Relaxed surfaces of Sc3InN (Pm-3m)

Miller indices refer to the conventional cell with roughly a = 4.5 Å. A slab's termination, or an adsorbate's site, needn't be the most stable one. Unless it was free, the lattice is the bulk crystal's, which may come from another functional.

A (100) slab (3 In, 3 N and 9 Sc atoms), relaxed in r2SCAN with the first 5 atoms held:
15
Lattice="4.4547 0 0 0 4.4547 0 0 0 26.0367" pbc="T T F"
In 0 0 11.905
Sc 2.227 2.227 11.905
Sc 2.227 0 14.132
Sc 0 2.227 14.132
N 2.227 2.227 14.132
Sc 2.227 2.227 7.465
In 0 0 7.558
Sc 2.227 0 9.651
Sc 0 2.227 9.651
N 2.227 2.227 9.667
In 0 0 16.382
Sc 2.227 2.227 16.362
Sc 2.227 0 18.649
Sc 0 2.227 18.649
N 2.227 2.227 18.553

A (110) slab (5 In, 5 N and 15 Sc atoms), relaxed in r2SCAN:
25
Lattice="4.4547 0 0 0 6.2999 0 0 0 30.6497" pbc="T T F"
Sc 2.227 1.634 7.679
N 2.227 0.099 9.038
Sc 0 6.219 8.973
In 0 3.071 9.062
Sc 2.227 4.642 10.438
Sc 2.227 1.533 10.689
Sc 0 3.174 12.181
N 2.227 3.167 12.174
In 0 6.292 12.168
Sc 2.227 4.761 13.722
Sc 2.227 1.606 13.77
Sc 0 0.015 15.325
N 2.227 0.013 15.325
In 0 3.175 15.325
Sc 2.227 1.606 16.879
Sc 2.227 4.761 16.928
Sc 0 3.174 18.468
N 2.227 3.167 18.475
In 0 6.292 18.482
Sc 2.227 1.533 19.961
Sc 2.227 4.642 20.211
N 2.227 0.099 21.611
In 0 3.071 21.588
Sc 0 6.219 21.677
Sc 2.227 1.634 22.971

A (111) slab (12 In, 12 N and 36 Sc atoms), relaxed in r2SCAN:
60
Lattice="6.2999 0 0 0 10.9117 0 0 0 30.3315" pbc="T T F"
N 0 10.903 7.867
Sc 1.565 0.916 8.588
Sc 4.735 0.916 8.588
Sc 0 9.082 8.588
Sc 3.15 3.588 8.695
In 0 3.677 8.725
Sc 1.523 6.377 8.714
Sc 4.777 6.377 8.714
In 3.15 9.037 8.744
N 3.15 1.864 10.025
N 0 7.238 10.05
Sc 3.15 0.003 11.247
Sc 1.567 2.717 11.286
Sc 4.733 2.717 11.286
Sc 0 5.452 11.33
In 3.15 5.456 11.273
Sc 1.566 8.193 11.294
Sc 4.734 8.193 11.294
In 0 10.91 11.315
N 0 3.631 12.597
N 3.15 9.099 12.589
Sc 0 1.819 13.884
In 3.15 1.817 13.869
Sc 1.578 4.543 13.882
Sc 4.722 4.543 13.882
In 0 7.276 13.884
Sc 3.15 7.273 13.872
Sc 1.575 10.007 13.871
Sc 4.725 10.007 13.871
N 3.15 5.46 15.161
N 0 10.908 15.17
Sc 1.572 0.913 16.449
Sc 4.728 0.913 16.449
Sc 3.15 3.637 16.447
In 3.15 9.092 16.447
In 0 3.639 16.463
Sc 1.575 6.36 16.461
Sc 4.725 6.36 16.461
Sc 0 9.095 16.46
N 3.15 1.825 17.735
N 0 7.268 17.742
Sc 3.15 0.004 19.002
Sc 1.583 2.738 19.045
Sc 4.717 2.738 19.045
In 3.15 5.458 19.017
Sc 1.584 8.175 19.038
Sc 4.716 8.175 19.038
In 0 0 19.059
Sc 0 5.452 19.084
N 0 3.592 20.307
N 3.15 9.13 20.282
In 3.15 1.779 21.607
Sc 0 1.867 21.636
In 0 7.33 21.588
Sc 1.627 9.99 21.617
Sc 4.673 9.99 21.617
Sc 1.585 4.54 21.743
Sc 4.715 4.54 21.743
Sc 3.15 7.285 21.743
N 3.15 5.465 22.465

A (210) slab (12 In, 12 N and 36 Sc atoms), relaxed in r2SCAN:
60
Lattice="8.9094 0 0 0 9.961 0 0 0 26.8532" pbc="T T F"
Sc 2.233 0.858 7.584
In 8.879 5.913 7.584
Sc 8.743 8.9 8.33
Sc 6.743 3.937 8.492
Sc 2.196 4.067 8.486
N 2.26 9.047 8.476
Sc 4.581 8.995 8.456
N 6.66 8.872 8.66
Sc 2.192 7.003 9.294
In 0.048 1.981 9.411
In 4.422 2.023 9.359
Sc 6.685 6.901 9.375
Sc 6.712 0.069 10.385
N 6.673 4.923 10.408
N 2.234 4.993 10.413
Sc 4.447 4.965 10.439
Sc 0.006 4.971 10.457
Sc 2.209 9.938 10.486
Sc 2.23 2.981 11.441
Sc 6.685 2.969 11.44
In 0.002 7.966 11.43
In 4.456 7.968 11.406
Sc 4.457 0.991 12.427
N 6.686 1.003 12.44
Sc 2.231 5.999 12.393
Sc 6.681 5.97 12.407
Sc 0.006 0.995 12.468
N 2.232 0.998 12.455
In 0.003 3.986 13.433
In 4.457 3.983 13.421
Sc 6.686 8.96 13.391
Sc 2.231 8.97 13.462
Sc 2.226 1.998 14.447
Sc 0.002 6.978 14.426
N 2.232 6.966 14.413
Sc 4.46 6.974 14.385
N 6.686 6.971 14.398
Sc 6.686 1.969 14.46
In 0.001 0.001 15.447
In 4.456 0.003 15.423
Sc 2.23 4.999 15.413
Sc 6.685 4.988 15.412
N 2.219 3.046 16.445
Sc 4.461 2.998 16.396
N 6.689 2.975 16.44
Sc 8.902 3.003 16.414
Sc 6.664 7.992 16.367
Sc 2.257 7.899 16.468
In 4.503 5.988 17.442
Sc 2.23 1.068 17.479
In 8.877 5.946 17.494
Sc 6.647 0.966 17.559
N 2.205 9.058 18.193
Sc 6.651 3.901 18.367
Sc 2.288 4.032 18.361
Sc 0.126 8.935 18.397
N 6.714 8.883 18.377
Sc 4.288 9.03 18.524
In 4.424 2.056 19.27
Sc 6.687 7.111 19.269
